Relaxed structures from a DFT study of Mo substituting for Si at the (110) twin boundary in MnP-type NiSi

They can include metastable forms and reference structures, such as a clean host or a free molecule. Learned potentials proposed many of the starting structures, and made any amorphous part.

A bicrystal and its third vector (MoNi72Si71), relaxed in r2SCAN:
144
Lattice="5.5689 6.1081 -0.0087 -5.5689 6.1081 0.0024 -0.0252 -0.0129 25.102" pbc="T T T"
Ni -0.311 5.522 0.017
Ni 2.448 8.568 -0.008
Ni -0.312 11.632 0.009
Si -0.962 3.302 0.417
Si -0.96 9.412 0.41
Si -1.758 7.002 0.974
Si 3.805 7.003 0.973
Ni 0.384 1.611 1.335
Ni -2.457 4.825 1.31
Ni 3.109 4.824 1.299
Ni 0.389 7.719 1.332
Si -4.615 5.46 1.934
Si 0.95 5.464 1.934
Si 1.886 3.076 2.235
Si 1.893 9.183 2.239
Ni -0.35 3.757 2.738
Ni -0.345 9.86 2.728
Ni -3.112 6.895 2.861
Ni 2.455 6.894 2.865
Si -0.908 1.533 3.281
Si -0.905 7.635 3.271
Si -1.855 5.162 3.645
Si 3.721 5.16 3.623
Ni -2.442 2.938 4.21
Ni -5.221 5.922 4.159
Ni 0.341 5.915 4.166
Ni -2.442 9.045 4.19
Si 0.94 3.659 4.646
Si 0.943 9.776 4.648
Si -3.713 7.34 5.089
Si 1.851 7.341 5.083
Ni -0.342 1.966 5.541
Ni -0.341 8.074 5.521
Ni -3.121 5.083 5.589
Ni 2.446 5.085 5.563
Si -0.928 5.807 6.09
Si 4.647 5.79 6.051
Si -1.869 3.365 6.49
Si -1.862 9.474 6.453
Ni 0.344 10.184 6.949
Ni 0.329 4.087 6.951
Ni -2.44 7.211 7.001
Ni 3.134 7.203 6.98
Si 0.944 1.842 7.436
Si 0.933 7.936 7.434
Si -3.718 5.497 7.885
Si 1.828 5.512 7.852
Ni -0.343 6.248 8.35
Ni 5.251 6.238 8.301
Ni 2.442 3.266 8.367
Ni 2.44 9.343 8.416
Si -0.927 4.044 8.926
Si -0.952 10.135 8.866
Si 3.776 7.662 9.197
Si -1.895 7.652 9.258
Ni 0.285 8.423 9.636
Ni 0.381 2.329 9.665
Ni 3.146 5.46 9.71
Ni -2.461 5.435 9.81
Si -4.748 6.129 10.331
Si 0.941 6.092 10.305
Si 1.749 9.911 10.616
Si 1.939 3.767 10.655
Ni 2.375 7.731 10.961
Ni -3.149 7.53 11.197
Ni -0.429 10.453 11.231
Ni -0.304 4.311 11.253
Si -1.008 2.126 11.531
Si -0.984 8.231 11.563
Si -1.797 5.831 12.136
Mo 3.451 5.981 12.319
Ni -2.511 3.614 12.524
Ni 0.416 6.676 12.521
Ni 0.328 0.575 12.573
Ni 3.088 3.487 12.61
Si 0.939 2.745 12.962
Si 0.952 8.91 13.005
Si -3.805 5.197 13.547
Si 1.657 5.084 13.598
Ni -0.454 4.455 13.899
Ni -3.089 7.356 13.858
Ni -0.411 10.556 13.86
Ni 2.336 7.489 14.098
Si -0.919 6.712 14.474
Si 4.563 6.753 14.455
Si -1.931 3.063 14.844
Si -1.895 9.094 14.841
Ni 0.286 2.323 15.295
Ni 0.297 8.455 15.35
Ni -2.475 5.334 15.449
Ni 3.07 5.287 15.367
Si 0.868 10.69 15.826
Si 0.829 4.553 15.865
Si -3.76 7.047 16.199
Si 1.791 6.998 16.29
Ni 5.173 6.292 16.698
Ni 2.39 3.157 16.76
Ni -0.395 6.294 16.754
Ni 2.391 9.258 16.766
Si -0.982 2.429 17.245
Si -0.999 8.546 17.254
Si 3.658 4.883 17.626
Si -1.91 4.863 17.671
Ni 0.291 4.136 18.122
Ni 0.293 10.242 18.093
Ni -2.504 7.124 18.158
Ni 3.081 7.135 18.191
Si -4.706 6.404 18.63
Si 0.877 6.407 18.658
Si 1.806 2.731 19.034
Si 1.801 8.849 19.04
Ni -0.389 8.122 19.541
Ni -0.387 2.019 19.55
Ni -3.184 5.002 19.578
Ni 2.398 5 19.567
Si -0.989 4.275 20.027
Si -0.979 10.382 20.005
Si -1.901 6.699 20.459
Si 3.678 6.697 20.468
Ni -5.276 5.979 20.911
Ni 0.292 5.975 20.91
Ni -2.488 8.956 20.94
Ni -2.493 2.849 20.953
Si 0.888 2.094 21.474
Si 0.884 8.201 21.478
Si -3.743 4.572 21.838
Si 1.835 4.569 21.83
Ni -0.378 3.824 22.246
Ni -0.381 9.933 22.238
Ni -3.182 6.795 22.379
Ni 2.386 6.795 22.379
Si -0.946 6.109 22.869
Si 4.625 6.11 22.864
Si -1.879 2.391 23.183
Si -1.882 8.501 23.172
Ni 0.278 1.751 23.799
Ni -2.449 4.646 23.775
Ni 3.124 4.646 23.772
Ni 0.274 7.859 23.804
Si 0.977 3.927 24.127
Si 0.974 10.036 24.125
Si -3.8 6.335 24.699
Si 1.77 6.336 24.694
Ni -3.144 8.552 25.096
